Relaxed structures from a DFT study of interstitial H in amorphous In-W oxide (In:W = 14:1)

They can include metastable forms and reference structures, such as a clean host or a free molecule. Learned potentials proposed many of the starting structures, and made any amorphous part.

A periodic cell (HIn56O96W4, charge +1), relaxed in r2SCAN:
157
Lattice="12.7153 0 0 0 12.7153 0 0 0 12.7153" pbc="T T T"
O 11.192 4.171 -0.001
O 5.31 1.017 0.083
In 2.994 1.58 0.114
In 0.547 4.493 0.126
O 6.975 11.441 0.112
In 7.616 4.517 0.194
O 2.8 12.22 0.248
O 12.65 0.089 0.302
In 6.229 7.918 0.36
In 4.791 11.627 0.439
O 4.635 9.441 0.497
O 1.097 2.502 0.612
O 9.658 6.54 0.68
O 4.704 6.603 0.849
O 2.255 5.345 0.996
In 8.543 10.553 1.135
In 11.81 11.187 1.143
O 7.949 8.576 1.248
In 3.243 8.179 1.469
O 1.045 7.986 1.626
O 6.001 4.081 1.697
O 7.655 1.006 1.886
In 5.606 2.029 1.854
O 11.06 2.1 1.939
O 8.62 4.189 1.961
O 10.325 9.037 2.005
O 10.022 11.734 2.024
In 10.69 4.195 2.143
In 4.152 5.013 2.137
W 9.364 7.498 2.224
O 3.395 1.783 2.347
O 0.036 4.436 2.433
O 5.04 11.97 2.484
In 1.362 2.71 2.697
In 9.689 0.983 2.894
In 1.319 5.992 2.884
O 0.113 11.069 2.932
O 10.62 6.335 3.019
O 7.788 6.802 2.99
O 3.242 6.818 3.088
O 2.802 9.508 3.125
O 2.659 4.223 3.441
In 7.236 4.805 3.42
In 0.817 9.146 3.403
O 8.084 10.594 3.369
In 6.9 12.313 3.393
O 5.573 9.005 3.59
O 5.678 2.196 3.954
In 10.183 10.508 4.003
In 4.253 10.643 3.997
O 9.969 3.496 4.147
O 5.268 5.272 4.063
O 9.402 8.361 4.246
In 3.862 1.002 4.309
In 4.741 7.312 4.417
O 8.349 0.686 4.544
O 0.864 1.767 4.469
O 0.561 7.135 4.464
In 0.391 12.466 4.482
O 10.895 12.575 4.515
In 7.402 8.824 4.569
O 11.822 9.318 4.682
O 2.624 12.034 4.742
In 11.139 7.216 4.916
O 5.465 12.275 4.937
In 3.684 4.386 5.274
In 7.159 2.218 5.411
O 7.7 4.296 5.475
O 6.416 7.403 5.821
O 3.287 2.326 5.878
W 9.989 3.815 5.903
O 9.957 5.706 5.888
O 1.783 4.792 6.076
O 3.589 7.001 6.099
O 11.644 3.236 6.207
O 4.402 10.123 6.234
O 7.425 10.155 6.217
In 9.769 0.197 6.316
In 1.088 2.862 6.412
In 1.494 6.911 6.422
O 10.024 10.678 6.416
O 0.402 11.597 6.402
O 9.081 2.308 6.505
In 12.114 9.639 6.725
In 2.576 11.186 6.755
O 4.965 4.355 6.945
In 6.697 5.627 6.926
O 1.521 9.074 6.89
In 5.986 11.722 6.858
O 6.235 1.373 6.997
O 11.799 7.393 6.979
In 4.601 8.401 7.357
O 8.089 12.306 7.505
O 4.129 12.519 7.603
In 4.411 2.106 7.676
W 8.617 10.177 7.734
O 9.173 8.477 7.846
O 10.95 0.641 8.043
O 1.025 1.5 7.989
O 9.954 4.294 7.972
In 10.103 6.482 8.001
O 5.442 6.78 8.312
O 2.138 6.525 8.427
In 0.063 12.349 8.432
O 0.256 4.017 8.494
In 3.817 5.317 8.499
In 11.283 2.717 8.703
O 8.026 6.007 8.668
O 12.24 10.07 8.704
O 6.965 10.224 8.674
In 7.298 1.282 8.843
O 1.977 11.439 8.826
O 3.349 3.314 9.027
O 6.665 3.391 9.013
O 3.635 9.06 9.061
In 1.531 9.236 9.108
O 9.591 10.842 9.184
O 9.265 2.09 9.47
In 0.52 5.858 9.534
O 5.183 1.282 9.619
In 8.509 4.043 9.583
In 3.719 12.451 9.697
In 1.441 2.708 9.803
O 11.112 5.792 9.875
In 6.513 6.737 10.102
O 0.302 7.883 10.149
In 9.972 0.176 10.153
O 4.828 5.323 10.418
O 11.936 11.994 10.415
O 7.754 12.655 10.419
In 11.127 9.893 10.471
O 12.175 2.241 10.579
In 5.265 3.11 10.712
O 2.291 0.967 10.754
In 6.993 10.681 10.764
O 4.852 11.2 10.924
O 1.563 4.695 10.971
O 6.147 8.641 11.008
O 10.089 7.801 11.096
In 3.952 9.247 11.108
O 1.869 10.011 11.208
O 9.153 4.94 11.339
W 10.552 6.163 11.637
In 1.168 11.959 11.597
O 7.167 2.876 11.744
O 9.079 10.123 11.722
H 9.129 9.145 11.752
In 3.4 5.553 11.93
O 7.037 6.277 12.044
O 2.8 7.615 11.969
O 9.742 0.758 12.17
In 0.767 8.288 12.191
O 3.925 3.43 12.297
O 12.245 6.449 12.326
In 7.603 0.865 12.392
O 12.01 9.785 12.367
In 11.539 1.835 12.579

A periodic cell (HIn56O96W4, charge +1), relaxed in HSE06:
157
Lattice="12.7153 0 0 0 12.7153 0 0 0 12.7153" pbc="T T T"
O 11.224 4.133 0.011
O 5.313 1.009 0.122
In 3.019 1.6 0.129
In 0.562 4.474 0.134
O 6.971 11.435 0.111
In 7.639 4.533 0.191
O 2.816 12.251 0.243
O 12.622 0.089 0.284
In 6.234 7.9 0.319
O 4.641 9.444 0.509
In 4.791 11.633 0.476
O 1.129 2.498 0.64
O 9.66 6.535 0.666
O 4.712 6.602 0.835
O 2.264 5.341 0.992
In 8.521 10.531 1.141
In 11.821 11.186 1.143
O 7.937 8.563 1.22
In 3.252 8.182 1.478
O 1.051 7.989 1.629
O 6.012 4.09 1.712
O 7.663 0.966 1.882
In 5.639 2.049 1.853
O 11.013 2.082 1.932
O 8.629 4.212 1.96
O 10.3 9.024 1.99
O 10.023 11.697 2.002
In 10.702 4.177 2.132
In 4.163 5.023 2.13
W 9.366 7.483 2.202
O 3.424 1.796 2.365
O 0.049 4.437 2.431
O 5.031 11.943 2.524
In 1.39 2.717 2.709
In 9.681 0.925 2.868
In 1.335 5.992 2.879
O 0.134 11.065 2.919
O 10.623 6.356 3.006
O 7.802 6.798 2.952
O 3.265 6.818 3.077
O 2.797 9.503 3.134
O 2.668 4.235 3.429
In 7.251 4.826 3.423
In 0.818 9.139 3.397
O 8.08 10.604 3.376
In 6.887 12.32 3.421
O 5.568 9.001 3.653
O 5.738 2.084 3.942
In 10.174 10.485 4.001
In 4.247 10.613 4.031
O 5.259 5.231 4.053
O 10.026 3.583 4.154
O 9.4 8.366 4.232
In 3.898 0.962 4.29
In 4.77 7.276 4.422
O 8.369 0.685 4.535
O 0.851 1.745 4.452
O 0.557 7.123 4.458
In 0.389 12.444 4.482
O 10.892 12.528 4.511
In 7.41 8.827 4.588
O 11.832 9.324 4.684
O 2.634 12.031 4.762
In 11.13 7.224 4.902
O 5.475 12.218 4.975
In 3.685 4.357 5.265
In 7.186 2.208 5.418
O 7.707 4.275 5.454
O 6.493 7.297 5.708
O 3.316 2.3 5.847
W 10.008 3.839 5.9
O 9.951 5.728 5.901
O 1.786 4.756 6.054
O 3.557 7.004 6.057
O 11.658 3.281 6.214
In 9.771 0.193 6.307
O 4.37 10.104 6.29
O 7.431 10.116 6.255
In 1.091 2.837 6.376
In 1.473 6.876 6.409
O 10.018 10.672 6.439
O 0.412 11.582 6.404
O 9.122 2.317 6.466
In 12.134 9.623 6.733
In 2.581 11.216 6.772
O 4.971 4.362 6.932
In 6.691 5.632 6.905
O 1.527 9.047 6.935
In 5.992 11.678 6.89
O 6.249 1.406 7.01
O 11.777 7.409 6.954
In 4.388 8.376 7.404
O 8.088 12.312 7.483
O 4.156 12.512 7.634
In 4.409 2.086 7.664
W 8.631 10.197 7.752
O 9.177 8.509 7.914
O 10.956 0.661 8.019
O 1.007 1.514 7.965
O 9.959 4.308 7.971
In 10.09 6.502 7.987
O 5.412 6.807 8.267
O 2.145 6.468 8.383
In 0.054 12.365 8.42
O 0.244 4.025 8.531
In 3.822 5.28 8.487
O 7.997 6.01 8.641
In 11.287 2.729 8.696
O 12.217 10.061 8.719
O 6.984 10.28 8.693
O 1.97 11.468 8.821
In 7.284 1.294 8.854
O 3.322 3.293 8.973
O 6.678 3.396 9.071
O 3.569 9.049 9.133
In 1.49 9.282 9.144
O 9.59 10.894 9.189
O 9.256 2.106 9.443
In 0.542 5.854 9.546
O 5.173 1.307 9.628
In 8.524 4.067 9.564
In 3.723 12.472 9.718
In 1.433 2.707 9.787
O 11.11 5.848 9.853
In 9.963 0.216 10.136
In 6.472 6.749 10.063
O 0.368 7.853 10.168
O 4.796 5.333 10.397
O 11.932 12.027 10.395
O 7.738 12.677 10.425
In 11.104 9.981 10.492
O 12.17 2.233 10.568
In 5.292 3.118 10.733
O 2.29 0.979 10.752
In 6.971 10.7 10.772
O 4.835 11.209 10.938
O 1.57 4.695 10.985
O 6.123 8.641 10.995
O 10.069 7.807 11.113
In 3.925 9.273 11.151
O 1.842 10.047 11.234
O 9.182 4.936 11.325
W 10.554 6.188 11.611
In 1.178 12 11.609
H 9.122 9.159 11.736
O 9.07 10.132 11.715
O 7.151 2.868 11.812
In 3.396 5.568 11.93
O 7.017 6.252 11.992
O 2.794 7.638 12.009
O 9.735 0.78 12.142
In 0.757 8.294 12.2
O 3.939 3.435 12.283
O 12.226 6.442 12.314
In 7.609 0.859 12.399
O 11.994 9.788 12.365
In 11.52 1.841 12.57

A periodic cell (In56O96W4), relaxed in r2SCAN:
156
Lattice="12.7153 0 0 0 12.7153 0 0 0 12.7153" pbc="T T T"
O 11.203 4.119 0.027
O 5.299 1.006 0.102
In 2.982 1.551 0.116
In 0.546 4.48 0.131
O 6.982 11.411 0.149
In 7.619 4.5 0.201
O 2.797 12.188 0.232
O 12.648 0.1 0.29
In 6.25 7.912 0.378
In 4.797 11.596 0.422
O 4.638 9.418 0.503
O 1.106 2.494 0.626
O 9.663 6.509 0.686
O 4.716 6.596 0.864
In 8.71 10.506 0.919
O 2.253 5.34 0.995
O 7.991 8.584 1.225
In 11.857 11.2 1.179
In 3.245 8.162 1.475
O 1.045 7.968 1.636
O 5.996 4.053 1.699
O 7.619 1.006 1.906
In 5.578 2.003 1.892
O 11.081 2.077 1.982
O 8.614 4.156 1.967
O 10.362 9.002 2.001
O 10.034 11.708 2.023
In 4.157 5.004 2.135
In 10.688 4.176 2.159
W 9.362 7.488 2.221
O 3.371 1.733 2.36
O 0.039 4.42 2.452
O 5.026 11.936 2.468
In 1.346 2.685 2.71
In 9.677 0.958 2.886
In 1.322 5.973 2.893
O 7.759 6.787 2.936
O 10.607 6.3 3.023
O 0.138 11.062 2.967
O 3.239 6.8 3.098
O 2.789 9.485 3.136
In 6.917 12.215 3.33
O 2.67 4.192 3.425
In 7.232 4.792 3.42
In 0.803 9.121 3.421
O 8.111 10.535 3.373
O 5.557 8.993 3.596
O 5.609 2.252 3.986
In 10.171 10.484 4.004
In 4.233 10.633 3.996
O 5.264 5.266 4.061
O 9.94 3.485 4.153
O 9.393 8.3 4.228
In 3.838 0.985 4.33
In 4.737 7.297 4.43
O 8.322 0.645 4.525
O 0.865 1.754 4.492
O 0.554 7.116 4.469
In 0.366 12.459 4.526
O 10.885 12.567 4.508
In 7.399 8.813 4.557
O 11.809 9.294 4.702
O 2.607 12.015 4.771
In 11.129 7.184 4.921
O 5.467 12.279 4.896
In 3.693 4.342 5.259
In 7.139 2.18 5.385
O 7.683 4.27 5.473
O 6.431 7.373 5.809
O 3.263 2.308 5.897
W 9.966 3.789 5.911
O 9.935 5.682 5.905
O 1.788 4.785 6.046
O 3.586 7.03 6.115
O 11.628 3.227 6.189
O 4.386 10.119 6.233
O 7.368 10.124 6.219
In 9.742 0.162 6.31
In 1.068 2.869 6.447
In 1.494 6.902 6.426
O 9.984 10.648 6.353
O 0.371 11.559 6.43
O 9.053 2.278 6.496
In 12.06 9.612 6.771
In 2.547 11.153 6.779
In 5.962 11.73 6.819
O 4.958 4.355 6.942
In 6.705 5.606 6.932
O 1.481 9.061 6.917
O 6.198 1.376 6.984
O 11.794 7.355 6.981
In 4.622 8.407 7.37
O 8.016 12.285 7.469
O 4.112 12.488 7.613
In 4.377 2.08 7.689
W 8.587 10.141 7.72
O 9.182 8.448 7.827
O 10.956 0.64 7.977
O 1.047 1.462 7.994
O 9.941 4.247 7.985
In 10.099 6.449 8.015
O 5.459 6.779 8.319
O 2.132 6.479 8.415
In 0.021 12.33 8.45
O 0.246 3.969 8.47
In 3.828 5.314 8.495
In 11.261 2.658 8.718
O 8.028 5.974 8.682
O 6.991 10.141 8.715
In 7.288 1.265 8.817
O 12.174 10.002 8.778
O 1.944 11.419 8.845
O 3.337 3.315 9.027
O 6.669 3.371 9.004
O 3.617 9.045 9.058
In 1.497 9.217 9.134
O 9.589 10.9 9.055
O 9.268 2.029 9.485
In 0.517 5.808 9.524
O 5.154 1.276 9.613
In 8.513 3.994 9.614
In 3.718 12.413 9.714
In 1.439 2.677 9.806
O 11.111 5.769 9.874
In 6.532 6.725 10.114
O 0.359 7.805 10.175
In 9.891 0.092 10.283
O 4.83 5.313 10.417
O 11.898 12.009 10.418
O 7.687 12.684 10.424
O 12.184 2.249 10.591
In 10.988 9.894 10.559
In 5.256 3.1 10.706
O 2.286 0.938 10.759
In 7.092 10.649 10.795
O 4.885 11.175 10.919
O 1.559 4.667 10.974
O 6.159 8.621 11.025
O 10.1 7.805 11.097
In 3.976 9.227 11.101
O 1.892 9.99 11.209
O 9.155 4.937 11.343
W 10.542 6.184 11.636
O 9.208 10.499 11.582
In 1.143 11.922 11.588
O 7.155 2.878 11.73
In 3.397 5.538 11.929
O 2.816 7.601 11.98
O 7.027 6.256 12.061
O 9.69 0.853 12.234
In 0.776 8.273 12.196
O 3.914 3.409 12.293
O 12.23 6.434 12.34
In 7.554 0.859 12.413
O 12.08 9.821 12.384
In 11.53 1.85 12.593

A periodic cell (HIn56O96W4, charge -1), relaxed in r2SCAN:
157
Lattice="12.7153 0 0 0 12.7153 0 0 0 12.7153" pbc="T T T"
In 11.607 1.916 0.001
O 5.277 0.978 0.13
O 11.224 4.156 0.107
In 0.608 4.476 0.143
O 12.535 0.036 0.176
In 2.962 1.507 0.155
In 7.616 4.496 0.196
In 6.281 7.918 0.32
O 2.78 12.144 0.332
O 4.685 9.392 0.446
In 4.799 11.564 0.395
O 1.083 2.469 0.693
O 9.645 6.414 0.794
O 4.774 6.582 0.858
In 11.537 11.121 0.872
O 2.326 5.304 1.002
In 8.546 10.585 1.012
O 8.015 8.59 1.176
In 3.28 8.166 1.428
O 1.093 7.945 1.578
O 5.989 4.02 1.707
O 7.557 0.964 1.927
In 5.546 1.973 1.946
O 10.393 9.035 1.93
O 8.608 4.074 1.958
O 9.948 11.815 2.021
O 11.147 2.138 2.118
In 10.693 4.245 2.23
In 4.193 5.021 2.168
W 9.357 7.508 2.211
O 3.359 1.734 2.391
O 5.122 11.892 2.427
O 0.069 4.459 2.463
In 9.608 1.036 2.816
In 1.335 2.73 2.784
O 12.569 11.024 2.815
In 1.352 6.018 2.867
O 7.782 6.778 2.932
O 2.744 9.56 3.002
O 10.629 6.35 3.071
O 3.277 6.84 3.062
In 0.745 9.173 3.287
O 8.106 10.573 3.294
In 7.259 4.767 3.417
O 2.697 4.224 3.452
In 6.912 12.256 3.48
O 5.581 9.038 3.572
In 10.292 10.519 3.775
In 4.195 10.652 3.918
O 5.63 2.229 4.034
O 5.298 5.297 4.074
O 9.861 3.677 4.188
O 9.394 8.382 4.17
In 3.775 1.019 4.38
O 0.582 7.21 4.378
In 4.771 7.336 4.388
In 0.318 12.416 4.43
O 8.346 0.745 4.547
O 0.866 1.72 4.527
O 10.861 12.521 4.516
In 7.42 8.909 4.595
O 11.8 9.353 4.723
O 2.532 12.005 4.679
In 11.135 7.246 4.916
O 5.347 12.291 4.9
In 3.677 4.426 5.309
In 7.145 2.234 5.472
O 7.64 4.327 5.498
O 6.384 7.499 5.828
O 3.287 2.365 5.911
W 9.975 3.939 5.955
O 1.736 4.771 6.031
O 9.833 5.835 5.992
O 3.559 6.964 6.027
O 7.423 10.471 6.033
O 11.678 3.532 6.083
O 4.297 10.088 6.143
In 9.886 0.298 6.323
In 1.445 6.891 6.386
O 0.358 11.57 6.393
O 9.096 2.398 6.526
In 1.04 2.844 6.506
In 2.474 11.134 6.718
In 12.116 9.601 6.789
O 10.15 10.739 6.768
In 5.789 11.674 6.839
In 6.695 5.692 6.898
O 11.96 7.337 6.865
O 1.533 9.072 6.922
O 6.242 1.214 6.997
O 4.998 4.354 6.952
In 4.528 8.379 7.306
O 8.768 8.517 7.276
O 3.965 12.512 7.543
O 11.353 1.041 7.602
W 8.547 10.242 7.617
In 4.387 2.005 7.683
O 8.414 12.378 7.657
O 1.385 1.428 8.029
O 9.996 4.341 8.05
In 10.047 6.588 8.045
O 5.417 6.801 8.305
O 2.182 6.433 8.366
O 6.66 10.508 8.414
In 0.059 12.447 8.394
O 0.325 3.89 8.471
In 3.87 5.277 8.515
O 7.954 5.927 8.676
In 7.412 1.194 8.814
O 12.172 9.944 8.805
O 1.884 11.393 8.829
In 11.268 2.746 8.86
O 6.737 3.23 8.987
O 3.618 9.058 9.008
O 3.45 3.272 9.095
In 1.494 9.217 9.136
H 10.423 7.842 9.153
In 0.587 5.753 9.493
O 8.975 10.2 9.451
O 5.177 1.156 9.586
O 9.381 1.997 9.57
In 8.524 3.979 9.625
In 3.63 12.387 9.659
In 1.517 2.635 9.851
O 11.276 5.505 10.111
In 6.542 6.709 10.082
O 0.435 7.72 10.151
O 11.749 12.057 10.21
O 4.9 5.268 10.417
In 10.935 9.781 10.512
In 6.934 10.713 10.527
O 7.78 12.689 10.501
In 9.922 0.117 10.711
O 12.258 2.308 10.692
In 5.243 3.013 10.654
O 2.271 0.863 10.826
O 6.213 8.649 10.923
O 4.819 11.181 10.88
O 1.621 4.639 10.98
In 4.022 9.176 11.038
O 2.026 9.951 11.171
O 10.23 7.71 11.315
O 9.158 4.886 11.388
O 7.098 2.882 11.731
W 10.649 6.038 11.729
In 1.167 11.786 11.67
In 3.471 5.48 11.937
O 2.894 7.542 11.941
O 7.057 6.27 12.035
O 9.849 10.899 12.038
O 3.894 3.333 12.248
In 0.842 8.183 12.151
O 12.343 9.865 12.168
In 7.471 0.895 12.452
O 9.617 1.145 12.48
O 12.32 6.4 12.491
O 6.965 11.337 12.656

A periodic cell (HIn56O96W4, charge -1), relaxed in HSE06:
157
Lattice="12.7153 0 0 0 12.7153 0 0 0 12.7153" pbc="T T T"
O 12.482 0.002 0.076
O 11.248 4.123 0.105
In 0.622 4.461 0.144
O 5.305 1.002 0.179
In 3.026 1.581 0.198
In 7.612 4.542 0.175
In 6.308 7.901 0.273
O 2.843 12.229 0.447
O 4.725 9.408 0.487
In 4.839 11.592 0.459
O 1.101 2.457 0.718
O 9.66 6.47 0.741
O 4.808 6.571 0.827
In 11.515 11.098 0.843
O 2.344 5.292 0.984
In 8.53 10.605 1.036
O 8.01 8.614 1.143
In 3.311 8.181 1.439
O 1.116 7.951 1.589
O 6.008 4.032 1.722
O 7.581 0.95 1.93
O 8.615 4.147 1.934
O 10.379 9.053 1.915
In 5.599 2.001 1.969
O 9.964 11.804 2.032
O 11.109 2.127 2.102
In 10.703 4.235 2.212
In 4.213 5.035 2.155
W 9.363 7.518 2.168
O 3.396 1.786 2.42
O 0.079 4.465 2.451
O 5.116 11.899 2.489
In 9.607 1.007 2.821
In 1.348 2.748 2.807
In 1.38 6.031 2.823
O 12.593 11.033 2.787
O 7.798 6.789 2.85
O 10.618 6.373 3.032
O 3.328 6.849 3.035
O 2.742 9.574 2.997
In 0.751 9.184 3.27
O 8.102 10.599 3.316
O 2.692 4.256 3.431
In 7.284 4.814 3.422
In 6.901 12.275 3.527
O 5.578 9.05 3.661
In 10.298 10.509 3.767
O 5.692 2.091 4.039
In 4.185 10.618 3.961
O 5.286 5.237 4.058
O 9.404 8.403 4.145
O 9.888 3.738 4.18
O 0.578 7.201 4.32
In 3.813 0.967 4.358
In 4.823 7.296 4.4
In 0.322 12.394 4.437
O 8.371 0.738 4.549
O 0.829 1.709 4.519
O 10.878 12.481 4.546
In 7.442 8.932 4.625
O 11.829 9.379 4.723
O 2.522 12.002 4.708
In 11.129 7.271 4.866
O 5.335 12.212 4.95
In 3.658 4.381 5.286
In 7.171 2.211 5.494
O 7.64 4.292 5.477
O 6.557 7.316 5.613
O 3.321 2.32 5.876
W 9.969 3.967 5.939
O 3.475 6.905 5.916
O 1.718 4.69 6.008
O 9.82 5.864 5.972
O 11.667 3.601 6.084
O 7.438 10.464 6.094
O 4.236 10.032 6.216
In 9.944 0.317 6.344
In 1.36 6.779 6.322
O 0.355 11.556 6.429
O 9.134 2.404 6.485
In 0.996 2.799 6.503
O 12.013 7.352 6.765
In 12.159 9.572 6.804
O 10.177 10.719 6.832
In 2.45 11.158 6.757
O 4.986 4.347 6.918
In 6.647 5.691 6.856
In 5.724 11.569 6.868
O 6.245 1.185 7.001
O 1.627 9.053 7.007
In 3.992 8.299 7.371
O 8.749 8.547 7.355
O 11.439 1.156 7.532
O 3.949 12.478 7.584
In 4.373 1.959 7.667
W 8.57 10.281 7.664
O 8.526 12.407 7.706
O 1.437 1.429 8.029
O 9.945 4.361 8.039
In 9.905 6.602 7.985
O 5.316 6.867 8.195
O 2.207 6.4 8.279
In 0.052 12.522 8.398
O 0.344 3.879 8.473
In 3.874 5.229 8.483
O 6.709 10.646 8.466
O 7.86 5.93 8.64
In 7.396 1.182 8.801
O 12.136 9.779 8.832
In 11.256 2.808 8.871
O 1.829 11.434 8.885
O 6.729 3.214 8.999
O 3.459 3.248 9.073
H 10.631 7.628 9.1
O 3.531 9.11 9.141
In 1.431 9.29 9.249
O 9.371 2.037 9.54
In 0.634 5.739 9.482
O 8.942 10.193 9.501
O 5.157 1.162 9.582
In 8.491 3.999 9.621
In 3.625 12.4 9.688
In 1.526 2.628 9.851
In 6.443 6.772 9.997
O 11.545 12.008 10.022
O 11.37 5.376 10.168
O 0.57 7.654 10.203
O 4.86 5.307 10.371
O 7.744 0.021 10.519
In 10.897 9.876 10.523
In 5.25 3.022 10.633
In 6.91 10.752 10.562
In 9.869 0.179 10.671
O 12.266 2.245 10.657
O 2.307 0.883 10.88
O 6.173 8.675 10.911
O 4.792 11.213 10.935
O 1.639 4.62 10.982
In 4.002 9.218 11.128
O 10.29 7.646 11.2
O 2.009 10.001 11.286
O 9.174 4.884 11.372
O 7.084 2.914 11.746
W 10.682 6.01 11.698
In 1.306 11.843 11.815
In 3.48 5.512 11.93
O 7.037 6.271 11.932
O 2.897 7.578 12.008
O 9.822 10.928 12.072
O 3.931 3.368 12.226
In 0.814 8.162 12.196
O 12.279 9.804 12.165
O 9.617 1.176 12.445
In 7.481 0.937 12.464
O 12.312 6.38 12.532
In 11.601 1.914 12.703
O 6.967 11.367 12.669

A periodic cell (HIn56O96W4, charge +1), relaxed in r2SCAN:
157
Lattice="12.7153 0 0 0 12.7153 0 0 0 12.7153" pbc="T T T"
O 11.215 4.127 0.005
O 5.279 0.96 0.084
In 2.959 1.516 0.094
In 0.555 4.496 0.119
In 7.617 4.498 0.177
O 12.59 0.035 0.307
In 6.269 7.918 0.335
O 2.781 12.16 0.281
In 4.774 11.559 0.412
O 4.666 9.396 0.462
O 1.086 2.482 0.608
O 9.672 6.516 0.681
O 4.757 6.594 0.885
O 2.278 5.317 0.986
In 11.591 11.119 1.011
In 8.545 10.565 1.088
O 8.012 8.574 1.193
In 3.276 8.15 1.474
O 1.065 7.905 1.617
O 6.004 4.034 1.686
O 7.597 0.97 1.853
In 5.559 1.989 1.87
O 11.042 2.087 1.925
O 8.625 4.174 1.945
O 10.406 9.025 1.988
In 10.697 4.184 2.13
In 4.174 5.003 2.136
O 9.948 11.814 2.117
W 9.391 7.504 2.204
O 3.365 1.712 2.337
O 0.049 4.414 2.44
O 5.071 11.894 2.449
In 1.359 2.681 2.699
In 9.665 1.035 2.943
In 1.328 5.973 2.887
O 12.591 11.007 2.912
O 10.622 6.316 3.012
O 7.805 6.808 2.961
O 3.245 6.798 3.103
O 2.746 9.53 3.053
In 0.754 9.138 3.335
O 8.082 10.544 3.34
O 2.688 4.181 3.41
In 7.25 4.804 3.394
In 6.903 12.26 3.396
O 5.554 8.97 3.56
In 10.274 10.503 3.87
O 5.605 2.185 3.968
In 4.227 10.605 3.966
O 9.929 3.406 4.138
O 5.289 5.252 4.057
O 9.421 8.359 4.207
In 3.814 0.958 4.317
In 4.759 7.28 4.418
O 8.299 0.693 4.541
O 0.841 1.713 4.453
O 0.553 7.135 4.453
In 7.411 8.806 4.514
In 0.339 12.409 4.468
O 10.856 12.549 4.585
O 2.571 11.984 4.708
O 11.81 9.307 4.75
In 11.135 7.206 4.916
O 5.436 12.237 4.924
In 3.682 4.344 5.254
In 7.099 2.217 5.405
O 7.689 4.281 5.452
O 6.438 7.409 5.817
O 3.243 2.297 5.87
W 9.964 3.776 5.893
O 9.953 5.657 5.854
O 1.753 4.764 5.993
O 3.618 6.974 6.101
O 11.611 3.172 6.193
O 4.36 10.086 6.186
O 7.459 10.166 6.154
In 9.732 0.201 6.326
In 1.058 2.839 6.404
In 1.528 6.887 6.387
O 0.364 11.554 6.409
O 9.021 2.301 6.524
O 10.051 10.681 6.667
In 2.528 11.128 6.725
In 12.091 9.592 6.806
O 4.968 4.314 6.918
In 6.696 5.603 6.901
O 1.486 9.027 6.911
In 5.926 11.679 6.869
O 6.191 1.321 6.975
O 11.732 7.374 6.986
In 4.661 8.391 7.338
O 8.116 12.307 7.549
O 4.054 12.497 7.576
In 4.351 2.033 7.66
W 8.57 10.142 7.698
O 9.032 8.425 7.797
O 10.924 0.618 8.042
O 1.016 1.466 7.986
O 9.957 4.266 7.97
In 10.077 6.456 7.986
O 5.463 6.743 8.296
O 2.143 6.433 8.368
In 0.044 12.318 8.446
O 0.252 3.969 8.461
In 3.839 5.284 8.478
O 6.736 10.303 8.501
In 11.274 2.688 8.715
O 8.028 5.968 8.654
In 7.276 1.299 8.798
O 12.163 9.997 8.814
O 1.936 11.382 8.784
O 3.348 3.279 9.02
O 6.674 3.374 8.996
O 3.647 8.996 9.016
In 1.524 9.202 9.115
O 9.251 10.631 9.427
O 9.268 2.072 9.494
In 0.529 5.791 9.495
O 5.152 1.238 9.597
In 8.519 4.025 9.595
In 3.636 12.412 9.677
In 1.442 2.662 9.803
O 11.098 5.841 9.859
In 9.89 0.09 10.029
In 6.533 6.711 10.082
O 0.425 7.766 10.152
O 4.84 5.287 10.402
O 11.852 12.046 10.38
O 7.715 12.702 10.405
O 12.184 2.277 10.586
In 11.032 9.944 10.641
In 6.884 10.732 10.572
In 5.243 3.078 10.67
O 2.232 0.89 10.77
O 4.808 11.191 10.887
O 1.57 4.655 10.963
O 6.214 8.648 10.95
In 4.008 9.181 11.052
O 2.017 9.97 11.132
O 10.116 7.889 11.157
O 9.158 4.975 11.329
W 10.549 6.229 11.617
O 7.154 2.86 11.722
In 1.131 11.79 11.691
In 3.419 5.492 11.922
O 7.021 6.257 12.029
O 2.886 7.557 11.968
O 9.708 0.806 12.156
In 0.871 8.202 12.16
O 9.906 10.902 12.239
O 3.916 3.361 12.272
O 12.234 6.444 12.324
O 12.4 9.876 12.289
In 7.453 0.837 12.37
H 9.864 12.561 12.4
In 11.657 1.855 12.591
O 6.983 11.337 12.67
